Relaxed structures: Ti(0001) on CaF2(111) (fluorite structure)

The metal film is strained to fit the substrate, and the learned potential PET-MAD placed it. DFT then relaxed the substrate's upper half and the film's two nearest planes, with the rest of the film rigid.

The strained film alone (48 Ti atoms), relaxed in r2SCAN+rVV10:
48
Lattice="-9.5745 3.3167 0 -7.6596 -6.6334 0 0 0 28.3854" pbc="T T F"
Ti -10.542 -4.996 15.823
Ti -7.671 -4.423 15.844
Ti -15.313 -3.31 15.824
Ti -12.444 -2.772 15.837
Ti -6.71 -1.656 15.823
Ti -3.843 -1.106 15.833
Ti -11.488 0.002 15.823
Ti -8.615 0.565 15.814
Ti -5.754 1.11 15.942
Ti -4.792 -3.863 15.956
Ti -9.576 -2.202 15.958
Ti -0.955 -0.558 15.955
Ti -8.959 -5.477 18.036
Ti -6.105 -5.023 18.031
Ti -13.74 -3.812 18.03
Ti -10.891 -3.368 18.026
Ti -7.924 -2.775 18.035
Ti -5.133 -2.153 18.03
Ti -2.285 -1.703 18.033
Ti -12.704 -1.126 18.029
Ti -9.915 -0.49 18.039
Ti -7.067 -0.044 18.036
Ti -4.099 0.537 18.034
Ti -8.871 2.199 18.022
Ti -10.536 -4.975 20.441
Ti -7.664 -4.423 20.441
Ti -4.792 -3.87 20.441
Ti -15.323 -3.317 20.441
Ti -12.451 -2.764 20.441
Ti -9.579 -2.211 20.441
Ti -6.706 -1.659 20.441
Ti -3.834 -1.106 20.441
Ti -0.962 -0.553 20.441
Ti -11.494 0 20.441
Ti -8.621 0.553 20.441
Ti -5.749 1.105 20.441
Ti -8.94 -5.528 22.754
Ti -6.068 -4.975 22.754
Ti -13.728 -3.87 22.754
Ti -10.855 -3.317 22.754
Ti -7.983 -2.764 22.754
Ti -5.111 -2.211 22.754
Ti -2.238 -1.659 22.754
Ti -12.77 -1.106 22.754
Ti -9.898 -0.553 22.754
Ti -7.025 0 22.754
Ti -4.153 0.553 22.754
Ti -8.94 2.211 22.754

The substrate's slab alone (21 Ca and 42 F atoms), relaxed in r2SCAN+rVV10:
63
Lattice="-9.5745 3.3167 0 -7.6596 -6.6334 0 0 0 28.3854" pbc="T T F"
F -11.485 -4.422 5.5
F -7.655 -4.422 5.5
F -13.4 -1.105 5.5
F -9.57 -1.105 5.5
F -5.74 -1.105 5.5
F -1.91 -1.105 5.5
F -7.655 2.212 5.5
Ca -9.573 -5.53 6.313
Ca -15.318 -2.213 6.313
Ca -11.488 -2.213 6.313
Ca -7.658 -2.213 6.313
Ca -3.828 -2.213 6.313
Ca -9.573 1.104 6.313
Ca -5.743 1.104 6.313
F -13.402 -3.317 7.116
F -9.572 -3.317 7.116
F -5.742 -3.317 7.116
F -11.487 0 7.116
F -7.657 0 7.116
F -3.827 0 7.116
F -9.572 3.316 7.116
F -9.574 -5.528 8.659
F -15.319 -2.211 8.659
F -11.489 -2.211 8.659
F -7.659 -2.211 8.659
F -3.829 -2.211 8.659
F -9.574 1.105 8.659
F -5.744 1.105 8.659
Ca -13.404 -3.317 9.454
Ca -9.575 -3.317 9.454
Ca -5.745 -3.317 9.454
Ca -11.489 0 9.454
Ca -7.66 0 9.454
Ca -3.83 0 9.454
Ca 0 0 9.454
F -11.489 -4.422 10.252
F -7.66 -4.422 10.252
F -13.404 -1.105 10.252
F -9.575 -1.105 10.252
F -5.745 -1.105 10.252
F -1.915 -1.105 10.252
F -7.66 2.211 10.252
F -13.406 -3.319 11.797
F -9.576 -3.319 11.797
F -5.746 -3.319 11.797
F -11.491 -0.003 11.797
F -7.661 -0.003 11.797
F -3.831 -0.003 11.797
F -0.002 -0.003 11.797
Ca -11.494 -4.424 12.597
Ca -7.664 -4.424 12.597
Ca -13.409 -1.107 12.597
Ca -9.579 -1.107 12.597
Ca -5.749 -1.107 12.597
Ca -1.919 -1.107 12.597
Ca -7.664 2.21 12.597
F -9.578 -5.53 13.413
F -15.323 -2.214 13.413
F -11.493 -2.214 13.413
F -7.663 -2.214 13.413
F -3.833 -2.214 13.413
F -9.578 1.103 13.413
F -5.748 1.103 13.413

The strained film alone (48 Ti atoms), relaxed in r2SCAN+rVV10:
48
Lattice="-9.5745 3.3167 0 -7.6596 -6.6334 0 0 0 28.3854" pbc="T T F"
Ti -10.775 -4.951 15.722
Ti -7.903 -4.399 15.722
Ti -5.031 -3.846 15.722
Ti -15.563 -3.293 15.722
Ti -12.69 -2.74 15.722
Ti -9.818 -2.187 15.722
Ti -6.946 -1.635 15.722
Ti -4.073 -1.082 15.722
Ti -1.201 -0.529 15.722
Ti -11.733 0.024 15.722
Ti -8.861 0.576 15.722
Ti -5.988 1.129 15.722
Ti -9.181 -5.502 17.905
Ti -6.309 -4.949 17.905
Ti -13.968 -3.843 17.905
Ti -11.096 -3.291 17.905
Ti -8.223 -2.738 17.905
Ti -5.351 -2.185 17.905
Ti -2.479 -1.632 17.905
Ti -13.011 -1.079 17.905
Ti -10.138 -0.527 17.905
Ti -7.266 0.026 17.905
Ti -4.394 0.579 17.905
Ti -9.181 2.237 17.905
Ti -10.771 -4.953 20.327
Ti -7.899 -4.4 20.327
Ti -5.027 -3.847 20.327
Ti -15.559 -3.294 20.327
Ti -12.686 -2.741 20.327
Ti -9.814 -2.189 20.327
Ti -6.942 -1.636 20.327
Ti -4.069 -1.083 20.327
Ti -1.197 -0.53 20.327
Ti -11.729 0.023 20.327
Ti -8.857 0.575 20.327
Ti -5.984 1.128 20.327
Ti -9.176 -5.505 22.64
Ti -6.303 -4.952 22.64
Ti -13.963 -3.847 22.64
Ti -11.091 -3.294 22.64
Ti -8.218 -2.741 22.64
Ti -5.346 -2.188 22.64
Ti -2.473 -1.636 22.64
Ti -13.005 -1.083 22.64
Ti -10.133 -0.53 22.64
Ti -7.261 0.023 22.64
Ti -4.388 0.575 22.64
Ti -9.176 2.234 22.64
